Relaxed surfaces of CdAlI4 (P-1)

Miller indices refer to the conventional cell with roughly a = 7.2 Å, b = 7.2 Å, c = 10.2 Å, alpha = 83.2°, beta = 103.6°, gamma = 120.0°. A slab's termination, or an adsorbate's site, needn't be the most stable one. Unless it was free, the lattice is the bulk crystal's, which may come from another functional.

A (001) slab (4 Al, 4 Cd and 16 I atoms), relaxed in r2SCAN+rVV10:
24
Lattice="7.1333 0 0 -3.5716 6.1897 0 0 0 31.0281" pbc="T T F"
I 7.061 0.074 7.046
I 3.622 2.137 7.044
I -0.015 4.086 7.045
Al 2.366 4.161 7.982
Cd -1.198 2.094 9.044
I 2.373 0.045 10.29
I 2.367 4.162 10.473
Cd -1.184 2.109 11.713
Al 2.377 0.036 12.782
I 4.764 0.105 13.707
I 1.123 2.06 13.729
I -2.322 4.118 13.7
I 2.352 0.005 17.321
I 5.866 2.181 17.329
I 2.422 4.239 17.299
Al 4.739 0.073 18.247
Cd -2.404 4.19 19.316
I 1.177 2.137 20.555
I 4.743 0.064 20.738
Cd -2.391 4.205 21.984
Al 1.179 2.137 23.046
I 0.055 0.035 23.983
I 3.56 2.213 23.983
I -0.077 4.162 23.984

A (-112) slab (6 Al, 6 Cd and 24 I atoms), relaxed in r2SCAN+rVV10:
36
Lattice="7.1333 0 0 -1.1863 14.3634 0 0 0 27.6894" pbc="T T F"
I 2.112 2.265 7.204
I 3 13.041 7.718
I 5.81 3.725 8.341
I 3.558 8.985 8.651
Al 3.461 3.123 9.185
Cd 0.033 1.323 9.363
Al 2.625 11.188 9.362
I 0.103 10.746 9.868
I 2.391 5.283 10.038
Cd 5.968 13.287 10.465
I 3.587 1.398 10.989
I 5.858 6.793 11.53
I 3.623 11.918 11.655
I 0.027 3.054 12.309
Cd 3.538 5.351 12.878
I 2.35 8.164 12.896
I -0.012 13.465 13.302
Al -0.036 7.607 13.617
Al 0.046 1.253 14.073
I 5.969 9.758 14.388
I 4.793 0.696 14.793
Cd 3.605 3.509 14.812
I -0.017 5.806 15.38
I 2.334 11.305 16.035
I 1.285 2.067 16.159
I 3.557 7.462 16.7
Cd -0.011 9.937 17.225
I 4.752 3.576 17.651
I 5.854 12.478 17.821
Cd -0.023 7.537 18.326
Al 3.332 12.035 18.328
Al 3.682 5.737 18.505
I 2.399 14.239 19.038
I 1.333 5.135 19.349
I 2.957 10.183 19.972
I 5.031 6.595 20.485

A (101) slab (6 Al, 6 Cd and 24 I atoms), relaxed in r2SCAN+rVV10:
36
Lattice="7.1413 0 0 -2.3344 12.999 0 0 0 28.0414" pbc="T T F"
I -0.256 2.64 7.18
I 1.822 6.309 7.303
I 2.385 10.441 7.897
I 3.454 1.334 8.451
Al 1.443 8.298 8.777
Al 1.102 1.993 9.233
Cd 4.796 3.814 9.217
I -1.081 8.78 9.218
Cd 4.797 6.313 10.058
I -2.276 12.91 10.304
I 1.217 3.895 10.851
I 2.44 7.765 11.12
I 1.157 11.634 11.961
I 4.808 2.418 12.346
I 5.925 6.458 12.93
Cd 1.166 0.206 13.134
I 4.794 10.416 13.482
Al 4.809 4.387 13.921
Al 2.392 11.018 14.12
I 2.407 4.989 14.559
Cd 1.229 2.2 14.907
I 1.277 8.947 15.111
I 2.393 12.987 15.696
I 6.045 3.771 16.08
I 4.762 7.64 16.921
I -1.157 11.51 17.19
I 2.336 2.495 17.737
Cd 2.405 9.092 17.984
Al 1.293 0.413 18.808
I 1.141 6.625 18.823
Cd 2.405 11.591 18.824
Al 5.758 7.107 19.265
I 6.081 1.072 19.591
I 4.817 4.964 20.144
I 5.379 9.096 20.739
I 0.316 12.765 20.861

A (-111) slab (4 Al, 4 Cd and 16 I atoms), relaxed in r2SCAN+rVV10 with the first 8 atoms held:
24
Lattice="7.1333 0 0 2.3753 10.8334 0 0 0 25.3443" pbc="T T F"
Al 7.134 0.623 10.826
I 3.615 5.414 11.008
I 2.373 9.16 11.753
I 6.015 2.266 12.423
I 7.056 6.23 12.922
I 5.94 10.17 13.591
I 2.322 3.083 14.337
Al 5.936 7.874 14.518
I 3.566 3.845 7.062
I 2.918 7.902 7.776
I 5.82 0.663 8.63
Al 2.592 5.554 8.598
I 7.21 4.933 8.858
Cd 6.168 9.752 10.053
Cd 5.885 7.136 10.239
I 2.347 1.483 10.295
I 3.59 7.014 15.049
Cd 7.186 1.36 15.105
Cd 2.145 9.578 15.292
I 5.86 3.563 16.487
Al 3.345 2.943 16.747
I 7.25 7.834 16.715
I 3.019 0.595 17.569
I 2.371 4.651 18.283

A (01-1) slab (4 Al, 4 Cd and 16 I atoms), relaxed in r2SCAN+rVV10 with the first 10 atoms held:
24
Lattice="7.1463 0 0 -1.1486 11.7886 0 0 0 23.279" pbc="T T F"
Al 2.422 8.7 9.529
Cd 0.005 1.14 9.697
I 2.317 2.81 10.692
I 3.553 6.818 10.826
I 2.413 10.807 10.831
I 6.001 9.525 12.448
I 6.01 1.726 12.453
I 0.1 5.733 12.587
Cd 2.412 7.403 13.582
Al 5.992 11.632 13.75
I 2.935 0.888 7.075
I 2.396 5.013 7.09
I 3.733 9.037 7.349
Al 3.336 3.04 8.308
I 5.865 3.55 8.629
I 0.088 7.878 8.837
Cd 5.811 10.404 9.039
Cd 2.603 9.928 14.24
I 2.328 0.665 14.442
I 3.698 4.993 14.65
Al 6.227 5.503 14.971
I 4.681 11.295 15.93
I 0.021 3.531 16.189
I -0.519 7.656 16.204

A (001) slab (6 Al, 6 Cd and 24 I atoms), relaxed in r2SCAN+rVV10 with the first 12 atoms held:
36
Lattice="7.1333 0 0 -3.5716 6.1897 0 0 0 41.0597" pbc="T T F"
I 2.419 4.251 17.222
I 2.364 0.005 17.253
I 5.859 2.17 17.255
Al 4.74 0.071 18.174
Cd -2.403 4.187 19.199
I 1.176 2.146 20.409
I 4.744 0.062 20.651
Cd -2.382 4.211 21.861
Al 1.18 2.138 22.886
I 0.06 0.039 23.805
I 3.556 2.204 23.806
I -0.071 4.148 23.838
I 7.06 0.076 6.98
I 3.622 2.139 6.978
I -0.015 4.087 6.98
Al 2.366 4.164 7.917
Cd -1.197 2.096 8.977
I 2.37 0.047 10.222
I 2.367 4.165 10.408
Cd -1.185 2.109 11.646
Al 2.374 0.037 12.713
I 4.763 0.105 13.635
I -2.323 4.118 13.631
I 1.12 2.06 13.663
I 4.8 0.149 27.397
I 1.157 2.104 27.424
I -2.462 4.281 27.429
Al 3.545 2.172 28.346
Cd -0.029 0.1 29.413
I -0.018 4.234 30.652
I 3.55 2.162 30.838
Cd -0.016 0.113 32.082
Al -0.018 4.235 33.143
I 2.297 0.069 34.081
I -1.14 2.133 34.08
I 2.363 4.311 34.08
